Relaxed structures: CsBi2F7

A uniaxial stress strained CsBi2F7 along [001]. Positive strain is tensile. Indices refer to the conventional cell of the ordered crystal (Cmmm). The atoms and the rest of the lattice relaxed, so that the only stress is the imposed one.

CsBi2F7 (Cmmm), relaxed in SOGGA (VASP):
{"group": "Cmmm", "cell": {"a": 7.263, "b": 11.816, "c": 4.526}, "sites": [["Bi", "4j", 0, 0.3062, 0.5], ["Cs", "2a", 0, 0, 0], ["F", "2c", 0, 0.5, 0.5], ["F", "4i", 0, 0.2874, 0], ["F", "8q", 0.1869, 0.146, 0.5]]}

CsBi2F7 (Cmmm), relaxed in optB88-vdW (SIESTA):
{"group": "Cmmm", "cell": {"a": 7.345, "b": 11.963, "c": 4.597}, "sites": [["Bi", "4j", 0, 0.3061, 0.5], ["Cs", "2a", 0, 0, 0], ["F", "2c", 0, 0.5, 0.5], ["F", "4i", 0, 0.2849, 0], ["F", "8q", 0.187, 0.1437, 0.5]]}

CsBi2F7 (Cmmm), -0.75% uniaxial strain along [001], relaxed in HSE06 (our DFT code):
{"group": "Cmmm", "cell": {"a": 7.315, "b": 11.985, "c": 4.52}, "sites": [["Bi", "4j", 0, 0.3073, 0.5], ["Cs", "2a", 0, 0, 0], ["F", "2c", 0, 0.5, 0.5], ["F", "4i", 0, 0.2908, 0], ["F", "8q", 0.1868, 0.149, 0.5]]}

CsBi2F7 (Cmmm), -0.75% uniaxial strain along [001], relaxed in PBEsol (our DFT code):
{"group": "Cmmm", "cell": {"a": 7.28, "b": 11.863, "c": 4.499}, "sites": [["Bi", "4j", 0, 0.3063, 0.5], ["Cs", "2a", 0, 0, 0], ["F", "2c", 0, 0.5, 0.5], ["F", "4i", 0, 0.2852, 0], ["F", "8q", 0.1868, 0.1466, 0.5]]}

CsBi2F7 (Cmmm), -0.75% uniaxial strain along [001], relaxed in r2SCAN (our DFT code):
{"group": "Cmmm", "cell": {"a": 7.291, "b": 11.902, "c": 4.507}, "sites": [["Bi", "4j", 0, 0.3062, 0.5], ["Cs", "2a", 0, 0, 0], ["F", "2c", 0, 0.5, 0.5], ["F", "4i", 0, 0.2836, 0], ["F", "8q", 0.1868, 0.1472, 0.5]]}

CsBi2F7 (Cmmm), -0.75% uniaxial strain along [001], relaxed in SOGGA (VASP):
{"group": "Cmmm", "cell": {"a": 7.268, "b": 11.835, "c": 4.492}, "sites": [["Bi", "4j", 0, 0.3061, 0.5], ["Cs", "2a", 0, 0, 0], ["F", "2c", 0, 0.5, 0.5], ["F", "4i", 0, 0.2841, 0], ["F", "8q", 0.1868, 0.1463, 0.5]]}

CsBi2F7 (Cmmm), -0.75% uniaxial strain along [001], relaxed in optB88-vdW (SIESTA):
{"group": "Cmmm", "cell": {"a": 7.35, "b": 11.984, "c": 4.563}, "sites": [["Bi", "4j", 0, 0.306, 0.5], ["Cs", "2a", 0, 0, 0], ["F", "2c", 0, 0.5, 0.5], ["F", "4i", 0, 0.2811, 0], ["F", "8q", 0.1871, 0.1439, 0.5]]}

CsBi2F7 (Cmmm), +0.75% uniaxial strain along [001], relaxed in HSE06 (our DFT code):
{"group": "Cmmm", "cell": {"a": 7.302, "b": 11.947, "c": 4.588}, "sites": [["Bi", "4j", 0, 0.3076, 0.5], ["Cs", "2a", 0, 0, 0], ["F", "2c", 0, 0.5, 0.5], ["F", "4i", 0, 0.2955, 0], ["F", "8q", 0.1871, 0.1485, 0.5]]}

CsBi2F7 (Cmmm), +0.75% uniaxial strain along [001], relaxed in PBEsol (our DFT code):
{"group": "Cmmm", "cell": {"a": 7.268, "b": 11.827, "c": 4.567}, "sites": [["Bi", "4j", 0, 0.3065, 0.5], ["Cs", "2a", 0, 0, 0], ["F", "2c", 0, 0.5, 0.5], ["F", "4i", 0, 0.2909, 0], ["F", "8q", 0.1868, 0.1461, 0.5]]}

CsBi2F7 (Cmmm), +0.75% uniaxial strain along [001], relaxed in r2SCAN (our DFT code):
{"group": "Cmmm", "cell": {"a": 7.279, "b": 11.857, "c": 4.575}, "sites": [["Bi", "4j", 0, 0.3065, 0.5], ["Cs", "2a", 0, 0, 0], ["F", "2c", 0, 0.5, 0.5], ["F", "4i", 0, 0.2898, 0], ["F", "8q", 0.1871, 0.1465, 0.5]]}

CsBi2F7 (Cmmm), +0.75% uniaxial strain along [001], relaxed in SOGGA (VASP):
{"group": "Cmmm", "cell": {"a": 7.257, "b": 11.799, "c": 4.56}, "sites": [["Bi", "4j", 0, 0.3063, 0.5], ["Cs", "2a", 0, 0, 0], ["F", "2c", 0, 0.5, 0.5], ["F", "4i", 0, 0.2902, 0], ["F", "8q", 0.1869, 0.1458, 0.5]]}

CsBi2F7 (Cmmm), +0.75% uniaxial strain along [001], relaxed in optB88-vdW (SIESTA):
{"group": "Cmmm", "cell": {"a": 7.34, "b": 11.945, "c": 4.632}, "sites": [["Bi", "4j", 0, 0.3061, 0.5], ["Cs", "2a", 0, 0, 0], ["F", "2c", 0, 0.5, 0.5], ["F", "4i", 0, 0.2876, 0], ["F", "8q", 0.1869, 0.1435, 0.5]]}

CsBi2F7 (Cmmm), +1.5% uniaxial strain along [001], relaxed in HSE06 (our DFT code):
{"group": "Cmmm", "cell": {"a": 7.296, "b": 11.929, "c": 4.622}, "sites": [["Bi", "4j", 0, 0.3077, 0.5], ["Cs", "2a", 0, 0, 0], ["F", "2c", 0, 0.5, 0.5], ["F", "4i", 0, 0.2969, 0], ["F", "8q", 0.1872, 0.1483, 0.5]]}

CsBi2F7 (Cmmm), +1.5% uniaxial strain along [001], relaxed in PBEsol (our DFT code):
{"group": "Cmmm", "cell": {"a": 7.263, "b": 11.809, "c": 4.601}, "sites": [["Bi", "4j", 0, 0.3065, 0.5], ["Cs", "2a", 0, 0, 0], ["F", "2c", 0, 0.5, 0.5], ["F", "4i", 0, 0.2927, 0], ["F", "8q", 0.1869, 0.1459, 0.5]]}

CsBi2F7 (Cmmm), +1.5% uniaxial strain along [001], relaxed in r2SCAN (our DFT code):
{"group": "Cmmm", "cell": {"a": 7.273, "b": 11.837, "c": 4.609}, "sites": [["Bi", "4j", 0, 0.3066, 0.5], ["Cs", "2a", 0, 0, 0], ["F", "2c", 0, 0.5, 0.5], ["F", "4i", 0, 0.2919, 0], ["F", "8q", 0.1872, 0.1463, 0.5]]}

CsBi2F7 (Cmmm), +1.5% uniaxial strain along [001], relaxed in SOGGA (VASP):
{"group": "Cmmm", "cell": {"a": 7.251, "b": 11.781, "c": 4.594}, "sites": [["Bi", "4j", 0, 0.3063, 0.5], ["Cs", "2a", 0, 0, 0], ["F", "2c", 0, 0.5, 0.5], ["F", "4i", 0, 0.292, 0], ["F", "8q", 0.1869, 0.1456, 0.5]]}

CsBi2F7 (Cmmm), +1.5% uniaxial strain along [001], relaxed in optB88-vdW (SIESTA):
{"group": "Cmmm", "cell": {"a": 7.336, "b": 11.926, "c": 4.666}, "sites": [["Bi", "4j", 0, 0.3061, 0.5], ["Cs", "2a", 0, 0, 0], ["F", "2c", 0, 0.5, 0.5], ["F", "4i", 0, 0.2893, 0], ["F", "8q", 0.1869, 0.1433, 0.5]]}

CsBi2F7 (Cmmm), +1.5% uniaxial strain along [001], other dimensions held, relaxed in HSE06 (our DFT code):
{"group": "Cmmm", "cell": {"a": 7.308, "b": 11.966, "c": 4.622}, "sites": [["Bi", "4j", 0, 0.3078, 0.5], ["Cs", "2a", 0, 0, 0], ["F", "2c", 0, 0.5, 0.5], ["F", "4i", 0, 0.297, 0], ["F", "8q", 0.1871, 0.1489, 0.5]]}

CsBi2F7 (Cmmm), +1.5% uniaxial strain along [001], other dimensions held, relaxed in PBEsol (our DFT code):
{"group": "Cmmm", "cell": {"a": 7.274, "b": 11.844, "c": 4.601}, "sites": [["Bi", "4j", 0, 0.3066, 0.5], ["Cs", "2a", 0, 0, 0], ["F", "2c", 0, 0.5, 0.5], ["F", "4i", 0, 0.2929, 0], ["F", "8q", 0.1867, 0.1465, 0.5]]}

CsBi2F7 (Cmmm), +1.5% uniaxial strain along [001], other dimensions held, relaxed in r2SCAN (our DFT code):
{"group": "Cmmm", "cell": {"a": 7.285, "b": 11.879, "c": 4.609}, "sites": [["Bi", "4j", 0, 0.3067, 0.5], ["Cs", "2a", 0, 0, 0], ["F", "2c", 0, 0.5, 0.5], ["F", "4i", 0, 0.2921, 0], ["F", "8q", 0.187, 0.1469, 0.5]]}

CsBi2F7 (Cmmm), +1.5% uniaxial strain along [001], other dimensions held, relaxed in SOGGA (VASP):
{"group": "Cmmm", "cell": {"a": 7.262, "b": 11.816, "c": 4.594}, "sites": [["Bi", "4j", 0, 0.3064, 0.5], ["Cs", "2a", 0, 0, 0], ["F", "2c", 0, 0.5, 0.5], ["F", "4i", 0, 0.2913, 0], ["F", "8q", 0.1868, 0.1461, 0.5]]}

CsBi2F7 (Cmmm), +1.5% uniaxial strain along [001], other dimensions held, relaxed in optB88-vdW (SIESTA):
{"group": "Cmmm", "cell": {"a": 7.345, "b": 11.964, "c": 4.666}, "sites": [["Bi", "4j", 0, 0.3063, 0.5], ["Cs", "2a", 0, 0, 0], ["F", "2c", 0, 0.5, 0.5], ["F", "4i", 0, 0.2896, 0], ["F", "8q", 0.1869, 0.1438, 0.5]]}
